Relaxed structures: P4132 Nb3Al2C(100) on Fm-3m Xe(100)

2 cells of Nb3Al2C(100) on 5 of Xe(100), with [01-1] along [01-3]; the film is strained by −3.4% and −3.4% in the plane and +2.7% along its normal. The learned potential PET-MAD placed the film on the substrate, for up to three pairs of terminations. DFT then relaxed up to 6 Å on each side of the interface, with the rest of the substrate held and the rest of the film rigid, and the same atoms of each slab alone.

The interface (28 Al, 14 C, 42 Nb and 30 Xe atoms), relaxed in r2SCAN+rVV10:
114
Lattice="4.3282 8.6563 0 -8.6563 4.3282 0 0 0 44.8" pbc="T T F"
Xe -2.187 2.17 6.989
Xe -6.515 6.498 6.989
Xe -2.187 6.498 6.989
Xe 2.141 6.498 6.989
Xe -2.187 10.826 6.989
Xe -4.339 4.323 10.148
Xe -0.011 4.323 10.148
Xe -4.339 8.651 10.148
Xe -0.011 8.651 10.148
Xe 4.317 8.651 10.148
Xe -2.164 2.164 13.267
Xe -6.492 6.492 13.267
Xe -2.164 6.492 13.267
Xe 2.164 6.492 13.267
Xe -2.164 10.82 13.267
Xe 0 0 16.328
Xe -4.328 4.328 16.328
Xe 0 4.328 16.328
Xe -4.328 8.656 16.328
Xe 0 8.656 16.328
Xe -6.517 6.433 19.402
Xe -2.13 6.466 19.423
Xe 2.081 6.585 19.448
Xe -2.056 10.815 19.466
Xe -2.075 2.124 19.575
Xe -4.473 8.727 22.148
Xe -3.991 4.352 22.571
Xe -8.012 4.275 22.859
Xe 0.136 4.092 22.951
Xe -0.369 8.281 23.073
Al -1.766 1.202 25.83
Al -3.906 7.689 25.808
Nb -7.789 5.091 25.988
Nb -1.272 7.317 26.01
Nb -0.701 3.85 26.527
Al -5.328 3.829 26.637
Nb -2.873 10.342 26.571
Al 1.171 6.007 26.663
C 0.93 2.649 26.985
C -1.215 9.182 27.001
Nb -3.009 5.438 27.218
Nb 3.481 7.605 27.239
Al -3.08 2.663 27.511
Al -5.246 9.147 27.502
Nb -5.76 6.407 27.69
Nb 0.739 8.578 27.719
Nb -0.479 1.552 28.408
Nb -2.634 8.043 28.404
Al -7.091 3.927 28.488
Al -0.605 6.091 28.487
Nb 1.06 3.884 28.87
C -3.907 6.386 28.911
C 2.589 8.548 28.931
Nb -1.102 10.379 28.892
Al -1.709 3.896 29.35
Al -3.877 10.386 29.353
Nb -4.489 4.374 29.51
Nb 1.997 6.536 29.515
Nb -4.992 7.802 30.182
Nb 1.503 9.971 30.191
Al -6.924 5.766 30.325
Al -0.433 7.929 30.33
C -4.494 2.549 30.738
C 1.995 4.704 30.73
Nb -2.639 6.222 30.743
Nb 3.855 8.389 30.749
Al -0.461 2.527 31.177
Al -2.627 9.018 31.177
Nb 0.017 5.307 31.324
Nb -2.146 11.802 31.327
Nb -3.043 3.643 32.002
Nb -5.207 10.135 32.002
Al -5.088 5.589 32.17
Al 1.405 7.753 32.17
C -1.803 5.311 32.584
Nb -6.779 7.803 32.58
Nb -0.287 9.967 32.58
C -3.967 11.803 32.584
Al -1.824 1.281 32.988
Al -3.988 7.773 32.988
Nb -7.693 5.131 33.14
Nb -1.201 7.295 33.14
Nb -0.707 3.864 33.783
Nb -2.871 10.356 33.783
Al -5.24 3.759 33.959
Al 1.252 5.923 33.959
C 0.967 2.578 34.356
Nb -3.039 5.424 34.428
Nb 3.453 7.588 34.428
C -1.198 9.071 34.356
Al -3.043 2.668 34.8
Al -5.207 9.16 34.8
Nb -5.658 6.388 35.008
Nb 0.834 8.552 35.008
Nb -0.475 1.525 35.617
Nb -2.639 8.017 35.617
Al -7.064 3.928 35.749
Al -0.571 6.092 35.749
Nb 1.134 3.896 36.063
Nb -1.03 10.389 36.063
C -3.908 6.344 36.264
C 2.584 8.508 36.264
Al -1.625 3.813 36.634
Al -3.789 10.305 36.634
Nb -4.467 4.319 36.99
Nb 2.026 6.483 36.99
Nb -5.008 7.755 37.508
Nb 1.484 9.919 37.508
Al -7.035 5.873 37.602
Al -0.543 8.037 37.602
Nb -2.513 6.088 37.747
Nb 3.979 8.252 37.747
C -4.462 2.422 37.833
C 2.03 4.586 37.833

The strained slab of P4132 Nb3Al2C(100) alone (28 Al, 14 C and 42 Nb atoms), relaxed in r2SCAN+rVV10:
84
Lattice="4.3282 8.6563 0 -8.6563 4.3282 0 0 0 25.6" pbc="T T F"
Al -1.748 1.219 6.753
Al -3.912 7.712 6.753
Nb -7.78 5.133 6.999
Nb -1.288 7.297 6.999
Nb -0.701 3.86 7.529
Nb -2.865 10.352 7.529
Al -5.327 3.84 7.616
Al 1.166 6.005 7.616
C 0.945 2.692 7.975
C -1.219 9.185 7.975
Nb -3.006 5.455 8.196
Nb 3.486 7.619 8.196
Al -3.071 2.666 8.482
Al -5.236 9.158 8.482
Nb -5.753 6.421 8.679
Nb 0.739 8.586 8.679
Nb -0.463 1.56 9.378
Nb -2.627 8.053 9.378
Al -7.086 3.937 9.465
Al -0.594 6.101 9.465
Nb 1.071 3.897 9.864
C -3.897 6.399 9.889
C 2.595 8.563 9.889
Nb -1.093 10.389 9.864
Al -1.705 3.907 10.324
Al -3.869 10.399 10.324
Nb -4.485 4.386 10.484
Nb 2.007 6.551 10.484
Nb -4.983 7.815 11.16
Nb 1.509 9.979 11.16
Al -6.917 5.776 11.302
Al -0.424 7.94 11.302
C -4.485 2.559 11.709
C 2.007 4.723 11.709
Nb -2.632 6.234 11.721
Nb 3.861 8.398 11.721
Al -0.454 2.538 12.15
Al -2.619 9.03 12.15
Nb 0.026 5.321 12.3
Nb -2.138 11.813 12.3
Nb -3.036 3.654 12.976
Nb -5.2 10.147 12.976
Al -5.08 5.601 13.144
Al 1.412 7.765 13.144
C -1.796 5.323 13.558
Nb -6.772 7.814 13.554
Nb -0.279 9.978 13.554
C -3.96 11.815 13.558
Al -1.816 1.292 13.962
Al -3.98 7.784 13.962
Nb -7.686 5.143 14.114
Nb -1.194 7.307 14.114
Nb -0.7 3.875 14.757
Nb -2.864 10.368 14.757
Al -5.233 3.77 14.933
Al 1.259 5.934 14.933
C 0.974 2.59 15.33
C -1.19 9.082 15.33
Nb -3.032 5.436 15.402
Nb 3.46 7.6 15.402
Al -3.035 2.679 15.774
Al -5.199 9.172 15.774
Nb -5.651 6.399 15.982
Nb 0.841 8.563 15.982
Nb -0.468 1.536 16.591
Nb -2.632 8.029 16.591
Al -7.056 3.94 16.723
Al -0.564 6.104 16.723
Nb 1.141 3.908 17.037
Nb -1.023 10.4 17.037
C -3.901 6.355 17.238
C 2.592 8.519 17.238
Al -1.617 3.824 17.608
Al -3.781 10.316 17.608
Nb -4.46 4.331 17.964
Nb 2.033 6.495 17.964
Nb -5.001 7.766 18.481
Nb 1.491 9.93 18.481
Al -7.028 5.885 18.576
Al -0.536 8.049 18.576
Nb -2.505 6.099 18.721
Nb 3.987 8.264 18.721
C -4.455 2.434 18.807
C 2.037 4.598 18.807

The interface (28 Al, 14 C, 42 Nb and 30 Xe atoms), relaxed in r2SCAN+rVV10:
114
Lattice="4.3282 8.6563 0 -8.6563 4.3282 0 0 0 44.8" pbc="T T F"
Xe -2.187 2.17 6.984
Xe -6.515 6.498 6.984
Xe -2.187 6.498 6.984
Xe 2.141 6.498 6.984
Xe -2.187 10.826 6.984
Xe -4.339 4.323 10.142
Xe -0.011 4.323 10.142
Xe -4.339 8.651 10.142
Xe -0.011 8.651 10.142
Xe 4.317 8.651 10.142
Xe -2.164 2.164 13.262
Xe -6.492 6.492 13.262
Xe -2.164 6.492 13.262
Xe 2.164 6.492 13.262
Xe -2.164 10.82 13.262
Xe 0 0 16.322
Xe -4.328 4.328 16.322
Xe 0 4.328 16.322
Xe -4.328 8.656 16.322
Xe 0 8.656 16.322
Xe -2.193 10.8 19.345
Xe -2.037 2.223 19.367
Xe -2.137 6.501 19.408
Xe 2.211 6.457 19.481
Xe -6.502 6.558 19.563
Xe 0.221 8.868 22.243
Xe -4.4 4.238 22.299
Xe -3.91 8.283 22.84
Xe -4.1 12.496 22.784
Xe -0.473 4.925 23.183
C -3.688 2.531 25.78
C -5.856 9.031 25.812
Nb -1.742 6.09 25.885
Nb -3.964 12.632 25.859
Al -6.285 5.879 26.057
Nb -4.266 7.812 26.109
Al 0.224 8.024 26.086
Nb -2.108 1.323 26.169
Nb -3.766 4.358 26.626
Nb 2.716 6.54 26.646
Al -0.932 3.85 27.049
Al -3.1 10.356 26.99
C -3.176 6.405 27.334
C 3.313 8.572 27.37
Nb 1.859 3.93 27.538
Nb -0.314 10.419 27.525
Al -6.35 3.971 27.877
Al 0.143 6.128 27.906
Nb 0.271 1.59 28.021
Nb -1.906 8.08 28.006
Nb -4.937 6.455 28.606
Nb 1.552 8.615 28.632
Al -4.487 9.21 28.836
Al -2.333 2.713 28.858
Nb -2.303 5.483 29.193
Nb -4.465 11.974 29.201
C -6.954 6.972 29.277
C -0.471 9.138 29.265
Al -4.529 3.818 29.668
Al 1.974 5.975 29.675
Nb 0.019 3.919 29.869
Nb -2.148 10.415 29.86
Nb -6.965 5.188 30.503
Nb -0.478 7.355 30.504
Al -3.256 7.829 30.643
Al -1.09 1.335 30.654
C -1.097 5.369 31.065
Nb -6.04 7.869 31.06
Nb 0.446 10.036 31.058
C -3.257 11.86 31.067
Al -4.358 5.645 31.496
Al 2.134 7.809 31.496
Nb -2.32 3.701 31.657
Nb -4.484 10.194 31.657
Nb -5.753 3.202 32.323
Nb 0.74 5.366 32.323
Al 0.269 2.587 32.475
Al -1.895 9.079 32.475
C -3.763 2.609 32.905
Nb -1.917 6.288 32.892
C -5.927 9.101 32.905
Nb -4.081 12.78 32.892
Al -6.197 5.812 33.313
Al 0.295 7.976 33.313
Nb -2.09 1.367 33.461
Nb -4.254 7.859 33.461
Nb -3.757 4.424 34.119
Nb 2.735 6.588 34.119
Al -0.975 3.953 34.306
Al -3.139 10.446 34.306
Nb 1.806 3.924 34.73
C -3.176 6.43 34.706
C 3.316 8.594 34.706
Nb -0.358 10.417 34.73
Nb 0.251 1.615 35.234
Al -6.353 3.973 35.162
Al 0.139 6.138 35.162
Nb -1.913 8.107 35.234
Nb -5.018 6.467 35.918
Nb 1.474 8.631 35.918
Al -2.352 2.717 36.163
Al -4.516 9.209 36.163
Nb -2.282 5.492 36.395
Nb -4.446 11.984 36.395
C -6.976 7.037 36.621
C -0.484 9.201 36.621
Al -4.566 3.915 37.036
Al 1.926 6.079 37.036
Nb 0.053 3.905 37.071
Nb -2.111 10.397 37.071
Nb -7.01 5.188 37.625
Nb -0.517 7.352 37.625
Al -1.029 1.221 37.841
Al -3.193 7.713 37.841

The strained slab of P4132 Nb3Al2C(100) alone (28 Al, 14 C and 42 Nb atoms), relaxed in r2SCAN+rVV10:
84
Lattice="4.3282 8.6563 0 -8.6563 4.3282 0 0 0 25.6" pbc="T T F"
C -3.687 2.519 6.767
C -5.851 9.011 6.767
Nb -1.776 6.129 6.852
Nb -3.94 12.621 6.852
Al -6.273 5.88 7.025
Al 0.22 8.044 7.024
Nb -2.097 1.324 7.11
Nb -4.261 7.817 7.111
Nb -3.765 4.361 7.588
Nb 2.727 6.525 7.588
Al -0.931 3.858 7.982
Al -3.095 10.351 7.982
C -3.174 6.396 8.319
C 3.318 8.56 8.319
Nb 1.857 3.929 8.504
Nb -0.308 10.421 8.504
Al -6.345 3.97 8.856
Al 0.148 6.134 8.856
Nb 0.27 1.587 8.984
Nb -1.894 8.079 8.984
Nb -4.93 6.453 9.583
Nb 1.562 8.617 9.583
Al -2.321 2.715 9.811
Al -4.485 9.208 9.811
Nb -2.297 5.481 10.168
C -6.954 6.97 10.239
C -0.462 9.134 10.239
Nb -4.461 11.973 10.168
Al -4.519 3.813 10.636
Al 1.974 5.977 10.636
Nb 0.022 3.921 10.831
Nb -2.142 10.413 10.831
Nb -6.963 5.189 11.471
Nb -0.47 7.353 11.471
Al -1.086 1.335 11.615
Al -3.25 7.827 11.615
C -1.089 5.367 12.035
Nb -6.037 7.869 12.024
Nb 0.456 10.033 12.024
C -3.253 11.859 12.035
Al -4.353 5.644 12.463
Al 2.139 7.808 12.463
Nb -2.315 3.7 12.625
Nb -4.479 10.192 12.625
Nb -5.747 3.201 13.291
Nb 0.745 5.365 13.291
Al 0.274 2.586 13.442
Al -1.89 9.078 13.442
C -3.758 2.607 13.872
Nb -1.912 6.287 13.859
C -5.922 9.1 13.872
Nb -4.076 12.779 13.859
Al -6.192 5.811 14.28
Al 0.3 7.974 14.28
Nb -2.084 1.365 14.428
Nb -4.248 7.857 14.428
Nb -3.752 4.422 15.087
Nb 2.74 6.586 15.087
Al -0.97 3.952 15.273
Al -3.134 10.444 15.273
Nb 1.811 3.923 15.698
C -3.171 6.429 15.673
C 3.322 8.593 15.673
Nb -0.353 10.415 15.698
Al -6.348 3.972 16.129
Al 0.144 6.136 16.129
Nb 0.256 1.613 16.202
Nb -1.908 8.106 16.202
Nb -5.013 6.465 16.885
Nb 1.479 8.63 16.885
Al -2.347 2.716 17.13
Al -4.511 9.208 17.13
Nb -2.277 5.491 17.362
Nb -4.441 11.983 17.362
C -6.971 7.036 17.588
C -0.479 9.2 17.588
Al -4.561 3.914 18.003
Nb 0.058 3.903 18.038
Al 1.931 6.078 18.003
Nb -2.106 10.396 18.038
Nb -7.005 5.187 18.592
Nb -0.512 7.351 18.592
Al -1.023 1.219 18.808
Al -3.188 7.711 18.808

The interface (28 Al, 14 C, 42 Nb and 30 Xe atoms), relaxed in r2SCAN+rVV10:
114
Lattice="4.3282 8.6563 0 -8.6563 4.3282 0 0 0 44.8" pbc="T T F"
Xe -2.187 2.17 7.112
Xe -6.515 6.498 7.112
Xe -2.187 6.498 7.112
Xe 2.141 6.498 7.112
Xe -2.187 10.826 7.112
Xe -4.339 4.323 10.27
Xe -0.011 4.323 10.27
Xe -4.339 8.651 10.27
Xe -0.011 8.651 10.27
Xe 4.317 8.651 10.27
Xe -2.164 2.164 13.39
Xe -6.492 6.492 13.39
Xe -2.164 6.492 13.39
Xe 2.164 6.492 13.39
Xe -2.164 10.82 13.39
Xe 0 0 16.45
Xe -4.328 4.328 16.45
Xe 0 4.328 16.45
Xe -4.328 8.656 16.45
Xe 0 8.656 16.45
Xe -6.504 6.483 19.452
Xe -2.24 2.214 19.563
Xe -2.048 6.611 19.558
Xe 2.162 6.395 19.66
Xe -2.097 10.855 19.696
Xe -4.03 4.715 22.472
Xe 4.201 8.456 22.568
Xe 0.079 3.798 22.735
Xe -4.047 8.832 22.895
Xe 0.017 9.503 23.396
Nb -0.211 3.414 25.819
Nb -2.385 9.885 25.831
Al -6.243 3.973 25.908
Al 0.277 6.138 25.95
C -2.043 3.932 26.295
C -4.202 10.468 26.301
Nb -6.243 6.679 26.534
Nb 0.272 8.847 26.5
Al 0.128 0.743 26.676
Al -2.013 7.219 26.689
Nb -3.77 4.982 26.909
Nb 2.727 7.142 26.924
Nb -2.253 2.102 27.512
Nb -4.417 8.601 27.511
Al -5.002 2.55 27.705
Al 1.492 4.71 27.725
C -4.87 6.547 28.07
C 1.608 8.706 28.075
Nb -1.256 4.728 28.21
Nb -3.416 11.22 28.216
Al 0.392 2.501 28.56
Al -1.763 8.995 28.552
Nb -6.195 4.908 28.742
Nb 0.297 7.07 28.752
Nb -3.16 6.543 29.354
Nb 3.326 8.705 29.357
Al -3.629 3.764 29.535
Al 2.865 5.929 29.541
Nb -5.811 7.479 29.933
Nb 0.677 9.644 29.933
C -7.652 3.849 29.973
C -1.158 6.006 29.974
Al -1.433 2.673 30.38
Al -3.593 9.164 30.378
Nb 0.513 4.729 30.557
Nb -1.651 11.227 30.555
Nb -7.643 5.617 31.224
Nb -1.149 7.78 31.225
Al -4.851 5.139 31.375
Al 1.642 7.303 31.375
C 1.613 3.271 31.789
Nb -2.065 5.114 31.785
C -0.552 9.763 31.789
Nb -4.229 11.606 31.785
Al -1.592 0.838 32.197
Al -3.756 7.33 32.197
Nb -3.638 2.781 32.361
Nb -5.802 9.273 32.361
Nb -0.203 3.283 33.002
Nb -2.367 9.775 33.002
Al -6.223 3.911 33.18
Al 0.27 6.075 33.18
C -2.22 3.851 33.587
Nb -6.191 6.698 33.63
Nb 0.301 8.862 33.63
C -4.384 10.343 33.587
Al 0.248 0.675 34.016
Al -1.916 7.167 34.016
Nb -3.871 5.134 34.178
Nb 2.622 7.298 34.178
Nb -2.206 2.048 34.812
Nb -4.37 8.54 34.812
Al -4.99 2.546 34.988
Al 1.502 4.71 34.988
Nb -1.285 4.705 35.353
Nb -3.449 11.197 35.353
C -4.872 6.523 35.47
C 1.62 8.687 35.47
Al 0.401 2.504 35.83
Al -1.763 8.996 35.83
Nb -6.229 4.894 35.988
Nb 0.263 7.058 35.988
Nb -2.995 6.523 36.67
Nb 3.497 8.687 36.67
Al -3.727 3.793 36.893
Al 2.765 5.957 36.893
Nb -5.854 7.523 37.001
Nb 0.639 9.687 37.001
C -1.084 5.895 37.212
C -3.248 12.387 37.212
Al -1.481 2.6 37.64
Al -3.645 9.092 37.64
Nb 0.371 4.686 37.7
Nb -1.793 11.178 37.7

The strained slab of P4132 Nb3Al2C(100) alone (28 Al, 14 C and 42 Nb atoms), relaxed in r2SCAN+rVV10:
84
Lattice="4.3282 8.6563 0 -8.6563 4.3282 0 0 0 25.6" pbc="T T F"
Nb -0.222 3.395 6.863
Al -6.209 3.974 6.895
Al 0.283 6.138 6.895
Nb -2.386 9.887 6.863
C -2.043 3.94 7.326
C -4.207 10.432 7.326
Nb -6.24 6.679 7.542
Nb 0.253 8.843 7.542
Al 0.147 0.724 7.681
Al -2.017 7.216 7.681
Nb -3.764 4.979 7.923
Nb 2.728 7.143 7.924
Nb -2.25 2.092 8.534
Nb -4.414 8.584 8.534
Al -5 2.547 8.727
Al 1.492 4.712 8.727
C -4.875 6.533 9.085
C 1.617 8.697 9.085
Nb -1.251 4.718 9.229
Nb -3.415 11.21 9.229
Al 0.399 2.494 9.568
Al -1.765 8.987 9.568
Nb -6.195 4.897 9.753
Nb 0.297 7.061 9.753
Nb -3.161 6.534 10.372
Nb 3.331 8.698 10.372
Al -3.625 3.757 10.549
Al 2.867 5.921 10.549
Nb -5.809 7.471 10.947
Nb 0.684 9.635 10.947
C -7.646 3.84 10.987
C -1.154 6.004 10.987
Al -1.428 2.665 11.39
Al -3.592 9.158 11.39
Nb 0.517 4.726 11.569
Nb -1.647 11.218 11.569
Nb -7.638 5.611 12.237
Nb -1.145 7.775 12.237
Al -4.847 5.133 12.386
Al 1.645 7.297 12.386
C 1.616 3.265 12.8
Nb -2.062 5.108 12.796
C -0.548 9.757 12.8
Nb -4.226 11.6 12.796
Al -1.588 0.832 13.208
Al -3.752 7.324 13.208
Nb -3.635 2.775 13.373
Nb -5.799 9.267 13.373
Nb -0.199 3.277 14.014
Nb -2.364 9.769 14.014
Al -6.219 3.905 14.191
Al 0.273 6.069 14.191
C -2.216 3.845 14.598
Nb -6.188 6.692 14.641
Nb 0.305 8.856 14.641
C -4.38 10.337 14.598
Al 0.251 0.669 15.027
Al -1.913 7.161 15.027
Nb -3.867 5.128 15.189
Nb 2.625 7.292 15.189
Nb -2.203 2.042 15.823
Nb -4.367 8.534 15.823
Al -4.987 2.54 15.999
Al 1.505 4.704 15.999
Nb -1.282 4.699 16.364
Nb -3.446 11.191 16.364
C -4.869 6.517 16.482
C 1.624 8.681 16.482
Al 0.404 2.498 16.841
Al -1.76 8.99 16.841
Nb -6.226 4.888 16.999
Nb 0.267 7.052 16.999
Nb -2.992 6.517 17.681
Nb 3.5 8.681 17.681
Al -3.723 3.787 17.904
Al 2.769 5.951 17.904
Nb -5.85 7.517 18.012
Nb 0.642 9.681 18.012
C -1.081 5.889 18.223
C -3.245 12.381 18.223
Al -1.478 2.594 18.651
Nb 0.374 4.68 18.712
Al -3.642 9.086 18.651
Nb -1.79 11.172 18.712
